Relaxed surfaces of KIr2B2 (I4/mmm)

Miller indices refer to the conventional cell with roughly a = 3.9 Å, c = 11.6 Å. A slab's termination, or an adsorbate's site, needn't be the most stable one. Unless it was free, the lattice is the bulk crystal's, which may come from another functional.

A (001) slab with CO added as an adsorbate (16 B, 1 C, 16 Ir, 8 K and 1 O atoms), relaxed in RPBE with the first 22 atoms held:
42
Lattice="5.6391 5.6391 0 -5.6391 5.6391 0 0 0 27.7095" pbc="T T F"
K 0 0 6.815
K 0 5.639 6.815
B 0 2.82 8.898
B -2.82 5.639 8.898
B 2.82 5.639 8.898
B 0 8.459 8.898
Ir -1.413 1.413 9.565
Ir 1.413 1.413 9.565
Ir -4.226 4.226 9.565
Ir -1.413 4.226 9.565
Ir 1.413 4.226 9.565
Ir 4.226 4.226 9.565
Ir -1.413 7.052 9.565
Ir 1.413 7.052 9.565
B 0 0 10.229
B -2.82 2.82 10.238
B 2.82 2.82 10.238
B 0 5.639 10.229
K 0 2.82 12.605
K -2.82 5.639 12.605
K 2.82 5.639 12.605
K 0 8.459 12.605
B 2.791 8.466 14.911
B 0.009 11.257 14.902
B -0.042 5.659 15
B -2.812 8.419 15.105
Ir 4.225 7.036 15.538
Ir -1.423 4.216 15.588
Ir 1.39 4.229 15.637
Ir -4.248 7.024 15.646
Ir 1.388 7.046 15.61
Ir -1.405 9.856 15.64
Ir 1.389 9.86 15.632
Ir -1.393 7.04 15.964
B -0.029 2.804 16.248
B 2.818 5.654 16.241
B 0.048 8.498 16.383
B -2.923 5.515 16.603
C -2.16 6.198 17.719
K -2.771 2.911 18.386
K 2.667 3.314 18.539
O -1.906 6.426 18.908

A (001) slab with CO added as an adsorbate (16 B, 1 C, 16 Ir, 8 K and 1 O atoms), relaxed in RPBE with the first 22 atoms held:
42
Lattice="5.6391 5.6391 0 -5.6391 5.6391 0 0 0 27.7095" pbc="T T F"
K 0 0 6.815
K 0 5.639 6.815
B 0 2.82 8.898
B -2.82 5.639 8.898
B 2.82 5.639 8.898
B 0 8.459 8.898
Ir -1.413 1.413 9.565
Ir 1.413 1.413 9.565
Ir -4.226 4.226 9.565
Ir -1.413 4.226 9.565
Ir 1.413 4.226 9.565
Ir 4.226 4.226 9.565
Ir -1.413 7.052 9.565
Ir 1.413 7.052 9.565
B 0 0 10.229
B -2.82 2.82 10.238
B 2.82 2.82 10.238
B 0 5.639 10.229
K 0 2.82 12.605
K -2.82 5.639 12.605
K 2.82 5.639 12.605
K 0 8.459 12.605
B 5.638 5.639 14.898
B -2.817 2.85 14.967
B -2.817 8.428 14.967
B -0.002 5.639 15.051
Ir -1.406 1.422 15.582
Ir 1.393 1.41 15.608
Ir 1.417 4.223 15.64
Ir 1.417 7.056 15.64
Ir -1.406 9.856 15.582
Ir 1.393 9.868 15.608
Ir -1.397 4.239 15.776
Ir -1.397 7.04 15.776
B 0.017 2.792 16.314
B 2.839 5.639 16.261
B 0.017 8.486 16.314
B -3.027 5.639 16.583
C -1.889 5.639 17.562
K 2.778 2.855 18.438
K 2.778 8.423 18.438
O -1.381 5.639 18.691

A (001) slab (16 B, 16 Ir and 8 K atoms), relaxed in RPBE with the first 22 atoms held:
40
Lattice="5.6391 5.6391 0 -5.6391 5.6391 0 0 0 27.7095" pbc="T T F"
K 0 0 6.815
K 0 5.639 6.815
B 0 2.82 8.898
B -2.82 5.639 8.898
B 2.82 5.639 8.898
B 0 8.459 8.898
Ir -1.413 1.413 9.565
Ir 1.413 1.413 9.565
Ir -4.226 4.226 9.565
Ir -1.413 4.226 9.565
Ir 1.413 4.226 9.565
Ir 4.226 4.226 9.565
Ir -1.413 7.052 9.565
Ir 1.413 7.052 9.565
B 0 0 10.229
B -2.82 2.82 10.238
B 2.82 2.82 10.238
B 0 5.639 10.229
K 0 2.82 12.605
K -2.82 5.639 12.605
K 2.82 5.639 12.605
K 0 8.459 12.605
B -0.004 0.008 14.953
B -2.826 2.829 14.975
B 2.814 2.826 14.98
B -0.008 5.648 14.956
Ir -1.412 1.414 15.627
Ir 1.4 1.414 15.635
Ir -4.239 4.241 15.634
Ir -1.413 4.241 15.633
Ir 1.4 4.241 15.63
Ir 4.228 4.241 15.631
Ir -1.412 7.053 15.639
Ir 1.4 7.054 15.631
B -0.007 2.827 16.292
B -2.826 5.647 16.3
B 2.814 5.648 16.29
B -0.005 8.467 16.297
K -2.821 2.826 18.384
K 2.805 2.851 18.387
